Relaxed structures from a DFT study of an adlayer of C6H6 on N/Ti-terminated TiN(100)

They can include metastable forms and reference structures, such as a clean host or a free molecule. Learned potentials proposed many of the starting structures, and made any amorphous part.

A slab (C6H6N48Ti48), relaxed in rev-vdW-DF2 with the first 48 atoms held:
108
Lattice="10.7848 0 0 -4.148 9.9552 0 0 0 25" pbc="T T F"
N 0.01 0 6
Ti 2.084 0.415 6
N 4.158 0.83 6
Ti 6.232 1.244 6
N 8.306 1.659 6
Ti -0.405 2.074 6
N 1.669 2.489 6
Ti 3.743 2.904 6
N 5.817 3.318 6
Ti 7.891 3.733 6
N -0.82 4.148 6
Ti 1.254 4.563 6
N 3.328 4.978 6
Ti 5.402 5.392 6
N 7.476 5.807 6
Ti -1.234 6.222 6
N 0.84 6.637 6
Ti 2.914 7.052 6
N 4.988 7.466 6
Ti 7.062 7.881 6
N -1.649 8.296 6
Ti 0.425 8.711 6
N 2.499 9.126 6
Ti 4.573 9.54 6
Ti 0.01 0 8.115
N 2.084 0.415 8.115
Ti 4.158 0.83 8.115
N 6.232 1.244 8.115
Ti 8.306 1.659 8.115
N -0.405 2.074 8.115
Ti 1.669 2.489 8.115
N 3.743 2.904 8.115
Ti 5.817 3.318 8.115
N 7.891 3.733 8.115
Ti -0.82 4.148 8.115
N 1.254 4.563 8.115
Ti 3.328 4.978 8.115
N 5.402 5.392 8.115
Ti 7.476 5.807 8.115
N -1.234 6.222 8.115
Ti 0.84 6.637 8.115
N 2.914 7.052 8.115
Ti 4.988 7.466 8.115
N 7.062 7.881 8.115
Ti -1.649 8.296 8.115
N 0.425 8.711 8.115
Ti 2.499 9.126 8.115
N 4.573 9.54 8.115
Ti 2.081 0.417 10.227
N 4.158 0.83 10.244
Ti 6.235 1.246 10.225
N 8.305 1.659 10.241
Ti -0.405 2.074 10.215
N 1.67 2.489 10.241
Ti 3.74 2.902 10.225
N 5.817 3.318 10.244
Ti 7.894 3.731 10.227
N -0.82 4.149 10.241
Ti 1.252 4.559 10.229
N 3.328 4.977 10.244
Ti 5.404 5.391 10.221
N 7.477 5.807 10.244
Ti -1.235 6.219 10.225
N 0.839 6.636 10.244
Ti 2.914 7.052 10.222
N 4.988 7.467 10.244
Ti 7.062 7.884 10.225
N -1.65 8.296 10.244
Ti 0.423 8.712 10.221
N 2.499 9.126 10.244
Ti 4.575 9.544 10.229
N -4.138 9.954 10.241
Ti 0.008 0.009 12.243
Ti 4.158 0.831 12.238
Ti 8.315 1.661 12.245
Ti 1.66 2.487 12.244
Ti 5.817 3.317 12.238
Ti -0.818 4.139 12.243
Ti 3.329 4.976 12.237
Ti 7.478 5.808 12.237
Ti 0.838 6.637 12.236
Ti 4.989 7.466 12.236
Ti -1.651 8.295 12.237
Ti 2.498 9.127 12.237
N -0.405 2.074 12.332
N 2.087 0.413 12.384
N 6.23 1.244 12.395
N 3.745 2.904 12.395
N 7.888 3.735 12.384
N 1.257 4.566 12.384
N 5.402 5.393 12.39
N -1.235 6.224 12.395
N 2.914 7.052 12.391
N 7.062 7.88 12.395
N 0.425 8.71 12.39
N 4.571 9.537 12.384
C 10.097 0.706 15.343
C 0.636 1.156 15.348
C 9.044 1.629 15.337
C 0.909 2.528 15.341
C 9.318 3.002 15.343
C -0.143 3.451 15.342
H 8.496 3.72 15.346
H 1.458 0.437 15.355
H 8.009 1.278 15.351
H 1.944 2.88 15.358
H 0.072 4.522 15.354
H 5.733 9.591 15.355

A slab (C6H6N48Ti48), relaxed in rev-vdW-DF2 with the first 48 atoms held:
108
Lattice="10.7848 0 0 -4.148 9.9552 0 0 0 25" pbc="T T F"
N 0.01 0 6
Ti 2.084 0.415 6
N 4.158 0.83 6
Ti 6.232 1.244 6
N 8.306 1.659 6
Ti -0.405 2.074 6
N 1.669 2.489 6
Ti 3.743 2.904 6
N 5.817 3.318 6
Ti 7.891 3.733 6
N -0.82 4.148 6
Ti 1.254 4.563 6
N 3.328 4.978 6
Ti 5.402 5.392 6
N 7.476 5.807 6
Ti -1.234 6.222 6
N 0.84 6.637 6
Ti 2.914 7.052 6
N 4.988 7.466 6
Ti 7.062 7.881 6
N -1.649 8.296 6
Ti 0.425 8.711 6
N 2.499 9.126 6
Ti 4.573 9.54 6
Ti 0.01 0 8.115
N 2.084 0.415 8.115
Ti 4.158 0.83 8.115
N 6.232 1.244 8.115
Ti 8.306 1.659 8.115
N -0.405 2.074 8.115
Ti 1.669 2.489 8.115
N 3.743 2.904 8.115
Ti 5.817 3.318 8.115
N 7.891 3.733 8.115
Ti -0.82 4.148 8.115
N 1.254 4.563 8.115
Ti 3.328 4.978 8.115
N 5.402 5.392 8.115
Ti 7.476 5.807 8.115
N -1.234 6.222 8.115
Ti 0.84 6.637 8.115
N 2.914 7.052 8.115
Ti 4.988 7.466 8.115
N 7.062 7.881 8.115
Ti -1.649 8.296 8.115
N 0.425 8.711 8.115
Ti 2.499 9.126 8.115
N 4.573 9.54 8.115
Ti 2.081 0.417 10.227
N 4.158 0.83 10.244
Ti 6.234 1.246 10.225
N 8.305 1.659 10.241
Ti -0.405 2.074 10.215
N 1.67 2.489 10.241
Ti 3.741 2.902 10.225
N 5.817 3.318 10.244
Ti 7.894 3.731 10.227
N -0.82 4.149 10.241
Ti 1.252 4.559 10.229
N 3.328 4.977 10.244
Ti 5.405 5.391 10.221
N 7.477 5.807 10.244
Ti -1.235 6.219 10.225
N 0.839 6.636 10.244
Ti 2.914 7.052 10.222
N 4.988 7.467 10.244
Ti 7.062 7.884 10.225
N -1.65 8.296 10.244
Ti 0.423 8.712 10.221
N 2.499 9.126 10.244
Ti 4.575 9.544 10.229
N -4.138 9.954 10.241
Ti 0.008 0.009 12.244
Ti 4.158 0.831 12.237
Ti 8.315 1.661 12.243
Ti 1.66 2.487 12.244
Ti 5.817 3.317 12.237
Ti -0.818 4.139 12.244
Ti 3.329 4.977 12.236
Ti 7.478 5.808 12.238
Ti 0.838 6.637 12.237
Ti 4.989 7.466 12.237
Ti -1.651 8.295 12.238
Ti 2.498 9.127 12.236
N -0.405 2.074 12.332
N 2.087 0.413 12.384
N 6.23 1.244 12.395
N 3.745 2.904 12.395
N 7.888 3.735 12.384
N 1.256 4.566 12.384
N 5.402 5.393 12.39
N -1.234 6.224 12.395
N 2.914 7.052 12.391
N 7.062 7.879 12.395
N 0.425 8.71 12.39
N 4.571 9.537 12.384
C 10.397 0.675 15.341
H 1.767 0.846 15.35
C 0.818 1.385 15.346
C 9.179 1.365 15.344
C 0.806 2.783 15.342
C 9.167 2.763 15.347
C -0.413 3.473 15.341
H 8.238 0.809 15.357
H 1.747 3.339 15.355
H 8.218 3.302 15.352
H -0.421 4.566 15.356
H 6.258 9.537 15.356

A slab (C6H6N48Ti48), relaxed in rev-vdW-DF2 with the first 48 atoms held:
108
Lattice="10.7848 0 0 -4.148 9.9552 0 0 0 25" pbc="T T F"
N 0.01 0 6
Ti 2.084 0.415 6
N 4.158 0.83 6
Ti 6.232 1.244 6
N 8.306 1.659 6
Ti -0.405 2.074 6
N 1.669 2.489 6
Ti 3.743 2.904 6
N 5.817 3.318 6
Ti 7.891 3.733 6
N -0.82 4.148 6
Ti 1.254 4.563 6
N 3.328 4.978 6
Ti 5.402 5.392 6
N 7.476 5.807 6
Ti -1.234 6.222 6
N 0.84 6.637 6
Ti 2.914 7.052 6
N 4.988 7.466 6
Ti 7.062 7.881 6
N -1.649 8.296 6
Ti 0.425 8.711 6
N 2.499 9.126 6
Ti 4.573 9.54 6
Ti 0.01 0 8.115
N 2.084 0.415 8.115
Ti 4.158 0.83 8.115
N 6.232 1.244 8.115
Ti 8.306 1.659 8.115
N -0.405 2.074 8.115
Ti 1.669 2.489 8.115
N 3.743 2.904 8.115
Ti 5.817 3.318 8.115
N 7.891 3.733 8.115
Ti -0.82 4.148 8.115
N 1.254 4.563 8.115
Ti 3.328 4.978 8.115
N 5.402 5.392 8.115
Ti 7.476 5.807 8.115
N -1.234 6.222 8.115
Ti 0.84 6.637 8.115
N 2.914 7.052 8.115
Ti 4.988 7.466 8.115
N 7.062 7.881 8.115
Ti -1.649 8.296 8.115
N 0.425 8.711 8.115
Ti 2.499 9.126 8.115
N 4.573 9.54 8.115
N 0.01 0.001 10.244
Ti 2.087 0.416 10.225
N 4.157 0.829 10.241
Ti 6.232 1.244 10.215
N 8.307 1.659 10.241
Ti -0.407 2.073 10.225
N 1.669 2.488 10.244
Ti 3.746 2.902 10.227
N 5.817 3.32 10.241
Ti 7.889 3.73 10.229
N -0.82 4.147 10.244
Ti 1.256 4.561 10.221
N 3.329 4.978 10.244
Ti 5.402 5.39 10.225
N 7.476 5.807 10.244
Ti -1.234 6.222 10.223
N 0.84 6.637 10.244
Ti 2.914 7.054 10.225
N 4.987 7.466 10.244
Ti 7.06 7.883 10.221
N -1.649 8.297 10.244
Ti 0.427 8.714 10.229
N 2.499 9.124 10.241
Ti 4.57 9.542 10.227
Ti 0.01 0.002 12.237
Ti 4.167 0.832 12.244
Ti 8.297 1.657 12.244
Ti 1.669 2.487 12.238
Ti 5.818 3.31 12.243
Ti -0.819 4.147 12.237
Ti 3.33 4.978 12.237
Ti 7.475 5.808 12.237
Ti 0.841 6.636 12.237
Ti 4.986 7.466 12.237
Ti -1.65 8.297 12.237
Ti 2.497 9.134 12.244
N 6.232 1.244 12.332
N 2.082 0.414 12.395
N -0.403 2.075 12.395
N 3.74 2.905 12.384
N 7.893 3.736 12.385
N 1.254 4.563 12.39
N 5.402 5.394 12.395
N -1.234 6.222 12.391
N 2.914 7.05 12.395
N 7.062 7.881 12.39
N 0.423 8.708 12.384
N 4.576 9.538 12.383
C 5.54 0.022 15.348
C 6.938 0.02 15.343
C 4.841 1.234 15.346
C 7.639 1.232 15.343
C 5.543 2.446 15.349
H 3.748 1.236 15.361
H 8.733 1.23 15.355
C 6.941 2.444 15.351
H 4.996 3.392 15.363
H 7.489 3.388 15.356
H 0.844 9.033 15.351
H 3.337 9.029 15.353

A slab (C6H6N48Ti48), relaxed in rev-vdW-DF2 with the first 48 atoms held:
108
Lattice="10.7848 0 0 -4.148 9.9552 0 0 0 25" pbc="T T F"
N 0.01 0 6
Ti 2.084 0.415 6
N 4.158 0.83 6
Ti 6.232 1.244 6
N 8.306 1.659 6
Ti -0.405 2.074 6
N 1.669 2.489 6
Ti 3.743 2.904 6
N 5.817 3.318 6
Ti 7.891 3.733 6
N -0.82 4.148 6
Ti 1.254 4.563 6
N 3.328 4.978 6
Ti 5.402 5.392 6
N 7.476 5.807 6
Ti -1.234 6.222 6
N 0.84 6.637 6
Ti 2.914 7.052 6
N 4.988 7.466 6
Ti 7.062 7.881 6
N -1.649 8.296 6
Ti 0.425 8.711 6
N 2.499 9.126 6
Ti 4.573 9.54 6
Ti 0.01 0 8.115
N 2.084 0.415 8.115
Ti 4.158 0.83 8.115
N 6.232 1.244 8.115
Ti 8.306 1.659 8.115
N -0.405 2.074 8.115
Ti 1.669 2.489 8.115
N 3.743 2.904 8.115
Ti 5.817 3.318 8.115
N 7.891 3.733 8.115
Ti -0.82 4.148 8.115
N 1.254 4.563 8.115
Ti 3.328 4.978 8.115
N 5.402 5.392 8.115
Ti 7.476 5.807 8.115
N -1.234 6.222 8.115
Ti 0.84 6.637 8.115
N 2.914 7.052 8.115
Ti 4.988 7.466 8.115
N 7.062 7.881 8.115
Ti -1.649 8.296 8.115
N 0.425 8.711 8.115
Ti 2.499 9.126 8.115
N 4.573 9.54 8.115
N 0.01 0 10.244
Ti 2.084 0.418 10.225
N 4.157 0.83 10.244
Ti 6.23 1.246 10.221
N 8.306 1.66 10.244
Ti -0.402 2.078 10.229
N 1.669 2.487 10.241
Ti 3.74 2.905 10.227
N 5.817 3.319 10.244
Ti 7.894 3.735 10.225
N -0.821 4.148 10.241
Ti 1.254 4.563 10.215
N 3.33 4.978 10.241
Ti 5.4 5.391 10.225
N 7.476 5.806 10.244
Ti -1.231 6.22 10.227
N 0.839 6.638 10.241
Ti 2.911 7.048 10.229
N 4.987 7.466 10.244
Ti 7.064 7.88 10.221
N -1.649 8.296 10.244
Ti 0.424 8.708 10.225
N 2.498 9.125 10.244
Ti 4.573 9.54 10.222
Ti 0.011 -0.001 12.236
Ti 4.157 0.829 12.237
Ti 8.305 1.661 12.237
Ti 1.668 2.498 12.243
Ti 5.817 3.32 12.238
Ti -0.81 4.15 12.245
Ti 3.319 4.975 12.244
Ti 7.477 5.806 12.238
Ti 0.841 6.628 12.243
Ti 4.988 7.465 12.237
Ti -1.648 8.297 12.237
Ti 2.497 9.126 12.236
N 1.254 4.563 12.332
N 2.084 0.413 12.395
N 6.233 1.244 12.39
N -0.407 2.071 12.384
N 3.746 2.902 12.384
N 7.889 3.733 12.395
N 5.404 5.393 12.395
N -1.238 6.224 12.384
N 2.916 7.054 12.384
N 7.061 7.882 12.39
N 0.425 8.712 12.395
N 4.573 9.54 12.391
H 0.369 2.234 15.35
C 0.757 3.255 15.343
C 2.137 3.481 15.343
C -0.13 4.338 15.336
C 2.631 4.791 15.339
C 0.365 5.647 15.342
C 1.744 5.874 15.343
H -0.33 6.49 15.35
H 2.831 2.638 15.353
H -1.209 4.16 15.35
H 3.71 4.968 15.355
H 2.132 6.894 15.351

A slab (C12H12N48Ti48), relaxed in rev-vdW-DF2 with the first 48 atoms held:
120
Lattice="10.7848 0 0 -4.148 9.9552 0 0 0 25" pbc="T T F"
N 0.01 0 6
Ti 2.084 0.415 6
N 4.158 0.83 6
Ti 6.232 1.244 6
N 8.306 1.659 6
Ti -0.405 2.074 6
N 1.669 2.489 6
Ti 3.743 2.904 6
N 5.817 3.318 6
Ti 7.891 3.733 6
N -0.82 4.148 6
Ti 1.254 4.563 6
N 3.328 4.978 6
Ti 5.402 5.392 6
N 7.476 5.807 6
Ti -1.234 6.222 6
N 0.84 6.637 6
Ti 2.914 7.052 6
N 4.988 7.466 6
Ti 7.062 7.881 6
N -1.649 8.296 6
Ti 0.425 8.711 6
N 2.499 9.126 6
Ti 4.573 9.54 6
Ti 0.01 0 8.115
N 2.084 0.415 8.115
Ti 4.158 0.83 8.115
N 6.232 1.244 8.115
Ti 8.306 1.659 8.115
N -0.405 2.074 8.115
Ti 1.669 2.489 8.115
N 3.743 2.904 8.115
Ti 5.817 3.318 8.115
N 7.891 3.733 8.115
Ti -0.82 4.148 8.115
N 1.254 4.563 8.115
Ti 3.328 4.978 8.115
N 5.402 5.392 8.115
Ti 7.476 5.807 8.115
N -1.234 6.222 8.115
Ti 0.84 6.637 8.115
N 2.914 7.052 8.115
Ti 4.988 7.466 8.115
N 7.062 7.881 8.115
Ti -1.649 8.296 8.115
N 0.425 8.711 8.115
Ti 2.499 9.126 8.115
N 4.573 9.54 8.115
Ti 2.08 0.417 10.228
N 4.158 0.831 10.245
Ti 6.234 1.249 10.226
N 8.304 1.658 10.241
Ti -0.407 2.074 10.216
N 1.67 2.49 10.241
Ti 3.741 2.908 10.233
N 5.817 3.316 10.242
Ti 7.891 3.732 10.229
N -0.82 4.15 10.241
Ti 1.257 4.561 10.233
N 3.326 4.977 10.242
Ti 5.402 5.391 10.217
N 7.478 5.808 10.241
Ti -1.236 6.218 10.225
N 0.839 6.636 10.245
Ti 2.917 7.047 10.228
N 4.987 7.468 10.242
Ti 7.059 7.883 10.232
N -1.651 8.295 10.245
Ti 0.424 8.71 10.219
N 2.499 9.126 10.245
Ti 4.576 9.54 10.232
N -4.139 9.953 10.242
Ti 0.006 0.009 12.247
Ti 4.159 0.83 12.237
Ti 8.31 1.661 12.242
Ti 1.658 2.488 12.245
Ti 5.817 3.323 12.242
Ti -0.82 4.142 12.242
Ti 7.473 5.806 12.238
Ti 0.836 6.636 12.236
Ti 4.99 7.457 12.246
Ti -1.65 8.294 12.238
Ti 2.497 9.127 12.236
N -0.406 2.074 12.336
Ti 3.339 4.978 12.251
N 5.403 5.392 12.34
N 2.087 0.412 12.383
N 6.23 1.242 12.4
N 3.743 2.899 12.388
N 7.89 3.734 12.387
N 1.253 4.565 12.392
N -1.234 6.224 12.399
N 2.908 7.056 12.378
N 7.063 7.88 12.394
N 0.424 8.711 12.391
N 4.569 9.54 12.39
H 2.623 5.883 15.233
C 0.177 0.673 15.334
H 2.152 1.548 15.326
C 1.078 1.747 15.335
H 3.48 3.531 15.294
C 4.172 4.372 15.326
C 3.696 5.683 15.286
C 4.599 6.756 15.327
H 4.221 7.781 15.307
H -3.592 9.604 15.329
H 8.882 0.084 15.366
C 9.586 0.917 15.362
C 9.107 2.231 15.379
H 8.032 2.418 15.404
C 0.599 3.058 15.357
C -0.778 3.302 15.373
H 1.291 3.9 15.36
C 5.548 4.127 15.408
H -1.143 4.332 15.396
C 5.971 6.511 15.415
H 6.676 7.343 15.448
H 5.909 3.096 15.451
H 7.519 5.008 15.532
C 6.446 5.196 15.456

A slab (C12H12N48Ti48), relaxed in rev-vdW-DF2 with the first 48 atoms held:
120
Lattice="10.7848 0 0 -4.148 9.9552 0 0 0 25" pbc="T T F"
N 0.01 0 6
Ti 2.084 0.415 6
N 4.158 0.83 6
Ti 6.232 1.244 6
N 8.306 1.659 6
Ti -0.405 2.074 6
N 1.669 2.489 6
Ti 3.743 2.904 6
N 5.817 3.318 6
Ti 7.891 3.733 6
N -0.82 4.148 6
Ti 1.254 4.563 6
N 3.328 4.978 6
Ti 5.402 5.392 6
N 7.476 5.807 6
Ti -1.234 6.222 6
N 0.84 6.637 6
Ti 2.914 7.052 6
N 4.988 7.466 6
Ti 7.062 7.881 6
N -1.649 8.296 6
Ti 0.425 8.711 6
N 2.499 9.126 6
Ti 4.573 9.54 6
Ti 0.01 0 8.115
N 2.084 0.415 8.115
Ti 4.158 0.83 8.115
N 6.232 1.244 8.115
Ti 8.306 1.659 8.115
N -0.405 2.074 8.115
Ti 1.669 2.489 8.115
N 3.743 2.904 8.115
Ti 5.817 3.318 8.115
N 7.891 3.733 8.115
Ti -0.82 4.148 8.115
N 1.254 4.563 8.115
Ti 3.328 4.978 8.115
N 5.402 5.392 8.115
Ti 7.476 5.807 8.115
N -1.234 6.222 8.115
Ti 0.84 6.637 8.115
N 2.914 7.052 8.115
Ti 4.988 7.466 8.115
N 7.062 7.881 8.115
Ti -1.649 8.296 8.115
N 0.425 8.711 8.115
Ti 2.499 9.126 8.115
N 4.573 9.54 8.115
N 0.01 0.002 10.245
Ti 2.088 0.421 10.226
N 4.156 0.829 10.241
Ti 6.229 1.243 10.216
N 8.308 1.66 10.242
Ti -0.405 2.08 10.232
N 1.669 2.487 10.242
Ti 3.742 2.9 10.229
N 5.818 3.32 10.242
Ti 7.895 3.733 10.233
N -0.821 4.147 10.242
Ti 1.253 4.56 10.218
N 3.33 4.978 10.242
Ti 5.402 5.391 10.225
N 7.476 5.806 10.245
Ti -1.232 6.216 10.229
N 0.84 6.638 10.243
Ti 2.911 7.055 10.231
N 4.986 7.466 10.245
Ti 7.059 7.879 10.219
N -1.649 8.296 10.245
Ti 0.429 8.713 10.233
N 2.499 9.124 10.242
Ti 4.568 9.54 10.227
Ti 0.011 0.001 12.237
Ti 4.164 0.832 12.243
Ti 8.296 1.659 12.243
Ti 1.669 2.494 12.242
Ti 5.817 3.312 12.242
Ti 3.326 4.976 12.237
Ti 7.473 5.807 12.236
Ti 0.843 6.628 12.246
Ti 4.987 7.465 12.239
Ti -1.651 8.298 12.235
Ti 2.496 9.135 12.247
N 6.233 1.245 12.337
Ti -0.809 4.149 12.252
N 1.256 4.562 12.345
N 2.082 0.412 12.4
N -0.404 2.07 12.389
N 3.742 2.906 12.387
N 7.89 3.735 12.393
N 5.403 5.394 12.399
N -1.239 6.227 12.377
N 2.916 7.05 12.396
N 7.061 7.881 12.391
N 0.422 8.71 12.391
N 4.576 9.539 12.386
H -1.534 5.078 15.202
H 3.855 1.648 15.346
H -0.679 2.729 15.318
C -0.462 4.88 15.281
C 0.44 5.953 15.325
H 0.063 6.977 15.281
H 0.531 9.261 15.349
C 5.392 0.131 15.357
H 8.75 0.725 15.4
C 7.678 0.934 15.382
C 4.928 1.449 15.354
C 7.213 2.251 15.386
C 5.839 2.51 15.364
H 7.915 3.085 15.404
H 5.485 3.544 15.37
C 0.013 3.57 15.351
C 1.809 5.709 15.444
H 2.985 8.798 15.373
C 2.618 9.827 15.364
H 1.745 2.296 15.539
C 1.387 3.326 15.468
C 2.283 4.394 15.517
H 2.514 6.541 15.476
H 3.353 4.208 15.624

A slab (C12H12N48Ti48), relaxed in rev-vdW-DF2 with the first 48 atoms held:
120
Lattice="10.7848 0 0 -4.148 9.9552 0 0 0 25" pbc="T T F"
N 0.01 0 6
Ti 2.084 0.415 6
N 4.158 0.83 6
Ti 6.232 1.244 6
N 8.306 1.659 6
Ti -0.405 2.074 6
N 1.669 2.489 6
Ti 3.743 2.904 6
N 5.817 3.318 6
Ti 7.891 3.733 6
N -0.82 4.148 6
Ti 1.254 4.563 6
N 3.328 4.978 6
Ti 5.402 5.392 6
N 7.476 5.807 6
Ti -1.234 6.222 6
N 0.84 6.637 6
Ti 2.914 7.052 6
N 4.988 7.466 6
Ti 7.062 7.881 6
N -1.649 8.296 6
Ti 0.425 8.711 6
N 2.499 9.126 6
Ti 4.573 9.54 6
Ti 0.01 0 8.115
N 2.084 0.415 8.115
Ti 4.158 0.83 8.115
N 6.232 1.244 8.115
Ti 8.306 1.659 8.115
N -0.405 2.074 8.115
Ti 1.669 2.489 8.115
N 3.743 2.904 8.115
Ti 5.817 3.318 8.115
N 7.891 3.733 8.115
Ti -0.82 4.148 8.115
N 1.254 4.563 8.115
Ti 3.328 4.978 8.115
N 5.402 5.392 8.115
Ti 7.476 5.807 8.115
N -1.234 6.222 8.115
Ti 0.84 6.637 8.115
N 2.914 7.052 8.115
Ti 4.988 7.466 8.115
N 7.062 7.881 8.115
Ti -1.649 8.296 8.115
N 0.425 8.711 8.115
Ti 2.499 9.126 8.115
N 4.573 9.54 8.115
N 0.01 0.002 10.245
Ti 2.084 0.415 10.224
N 4.156 0.829 10.242
Ti 6.234 1.25 10.217
N 8.307 1.661 10.242
Ti -0.41 2.073 10.232
N 1.669 2.487 10.242
Ti 3.747 2.908 10.23
N 5.817 3.321 10.242
Ti 7.889 3.727 10.232
N -0.821 4.148 10.242
Ti 1.258 4.567 10.217
N 3.33 4.979 10.241
Ti 5.398 5.385 10.227
N 7.476 5.807 10.245
Ti -1.228 6.224 10.228
N 0.84 6.639 10.242
Ti 2.908 7.048 10.232
N 4.987 7.466 10.245
Ti 7.063 7.885 10.219
N -1.648 8.297 10.244
Ti 0.425 8.706 10.232
N 2.499 9.124 10.242
Ti 4.572 9.548 10.228
Ti 0.012 0.002 12.238
Ti 4.161 0.831 12.238
Ti 1.669 2.493 12.238
Ti 5.817 3.311 12.248
Ti -0.81 4.15 12.241
Ti 3.324 4.976 12.243
Ti 7.474 5.809 12.234
Ti 4.989 7.466 12.236
Ti -1.649 8.299 12.238
Ti 2.496 9.134 12.24
N 6.231 1.243 12.341
Ti 8.295 1.659 12.252
N 1.254 4.561 12.342
Ti 0.843 6.627 12.253
N 2.083 0.414 12.397
N -0.402 2.075 12.397
N 3.741 2.902 12.388
N 7.893 3.741 12.379
N 5.404 5.396 12.401
N -1.24 6.225 12.38
N 2.918 7.055 12.384
N 7.062 7.882 12.391
N 0.424 8.714 12.397
N 4.575 9.537 12.384
H 8.124 3.291 15.169
H 2.782 6.715 15.247
H 0.335 7.211 15.189
H 8.965 0.935 15.267
C 7.893 1.145 15.307
C 7.426 2.459 15.26
C 6.052 2.722 15.319
H 5.7 3.757 15.291
H -1.309 5.355 15.329
C 2.057 5.902 15.312
C 0.687 6.179 15.268
C 6.981 0.085 15.421
C 5.146 1.664 15.435
C 2.502 4.582 15.427
C -0.24 5.131 15.351
C 5.611 0.347 15.49
H 4.075 1.865 15.487
H -0.509 2.992 15.541
C 1.576 3.538 15.5
C 0.206 3.813 15.468
H 3.572 4.371 15.469
H 3.202 9.014 15.473
H 1.915 2.503 15.598
H 0.752 9.479 15.586

A slab (C12H12N48Ti48), relaxed in rev-vdW-DF2 with the first 48 atoms held:
120
Lattice="10.7848 0 0 -4.148 9.9552 0 0 0 25" pbc="T T F"
N 0.01 0 6
Ti 2.084 0.415 6
N 4.158 0.83 6
Ti 6.232 1.244 6
N 8.306 1.659 6
Ti -0.405 2.074 6
N 1.669 2.489 6
Ti 3.743 2.904 6
N 5.817 3.318 6
Ti 7.891 3.733 6
N -0.82 4.148 6
Ti 1.254 4.563 6
N 3.328 4.978 6
Ti 5.402 5.392 6
N 7.476 5.807 6
Ti -1.234 6.222 6
N 0.84 6.637 6
Ti 2.914 7.052 6
N 4.988 7.466 6
Ti 7.062 7.881 6
N -1.649 8.296 6
Ti 0.425 8.711 6
N 2.499 9.126 6
Ti 4.573 9.54 6
Ti 0.01 0 8.115
N 2.084 0.415 8.115
Ti 4.158 0.83 8.115
N 6.232 1.244 8.115
Ti 8.306 1.659 8.115
N -0.405 2.074 8.115
Ti 1.669 2.489 8.115
N 3.743 2.904 8.115
Ti 5.817 3.318 8.115
N 7.891 3.733 8.115
Ti -0.82 4.148 8.115
N 1.254 4.563 8.115
Ti 3.328 4.978 8.115
N 5.402 5.392 8.115
Ti 7.476 5.807 8.115
N -1.234 6.222 8.115
Ti 0.84 6.637 8.115
N 2.914 7.052 8.115
Ti 4.988 7.466 8.115
N 7.062 7.881 8.115
Ti -1.649 8.296 8.115
N 0.425 8.711 8.115
Ti 2.499 9.126 8.115
N 4.573 9.54 8.115
N 0.009 -0.001 10.242
Ti 2.087 0.419 10.219
N 4.16 0.831 10.242
Ti 6.228 1.243 10.233
N 8.306 1.657 10.242
Ti -0.403 2.078 10.229
N 1.67 2.49 10.242
Ti 3.743 2.896 10.232
N 5.816 3.318 10.241
Ti 7.896 3.735 10.216
N -0.817 4.149 10.241
Ti 1.25 4.556 10.227
N 3.329 4.976 10.245
Ti 5.408 5.394 10.227
N 7.477 5.809 10.242
Ti -1.238 6.218 10.232
N 0.84 6.636 10.245
Ti 2.917 7.054 10.218
N 4.989 7.467 10.245
Ti 7.063 7.877 10.231
N -1.649 8.294 10.243
Ti 0.423 8.718 10.228
N 2.499 9.127 10.244
Ti 4.573 9.541 10.224
Ti 0.012 0.001 12.236
Ti 8.306 1.664 12.241
Ti 1.67 2.484 12.243
Ti 5.827 3.32 12.239
Ti -0.826 4.145 12.246
Ti 3.328 4.978 12.236
Ti 7.48 5.798 12.248
Ti 0.842 6.635 12.235
Ti 4.989 7.468 12.239
Ti -1.651 8.304 12.243
Ti 2.503 9.127 12.236
N 2.083 0.414 12.346
Ti 4.148 0.829 12.256
N 7.891 3.732 12.339
N 6.235 1.244 12.396
N -0.404 2.071 12.387
N 3.744 2.911 12.382
N 1.257 4.565 12.401
N 5.4 5.394 12.386
N -1.23 6.225 12.385
N 2.915 7.052 12.391
N 7.061 7.884 12.398
N 0.43 8.705 12.377
N 4.573 9.539 12.397
H 4.137 2.343 15.176
H 0.836 9.944 15.166
C 3.914 0.193 15.257
C 3.444 1.507 15.271
H -0.416 3.43 15.339
C -1.952 4.948 15.312
C 7.458 5.21 15.328
H -1.24 5.772 15.258
H 7.093 6.239 15.301
C 2.073 1.762 15.405
C 8.384 2.571 15.415
H 1.72 2.796 15.43
C 7.011 2.832 15.448
C -1.489 3.63 15.351
C 6.547 4.149 15.4
H 5.476 4.361 15.426
H -0.764 8.056 15.377
C -1.138 9.082 15.376
C 1.177 0.7 15.528
H 8.738 1.538 15.451
H 6.308 2.001 15.511
C -2.503 9.337 15.514
H 0.109 0.896 15.644
H -3.208 8.51 15.611
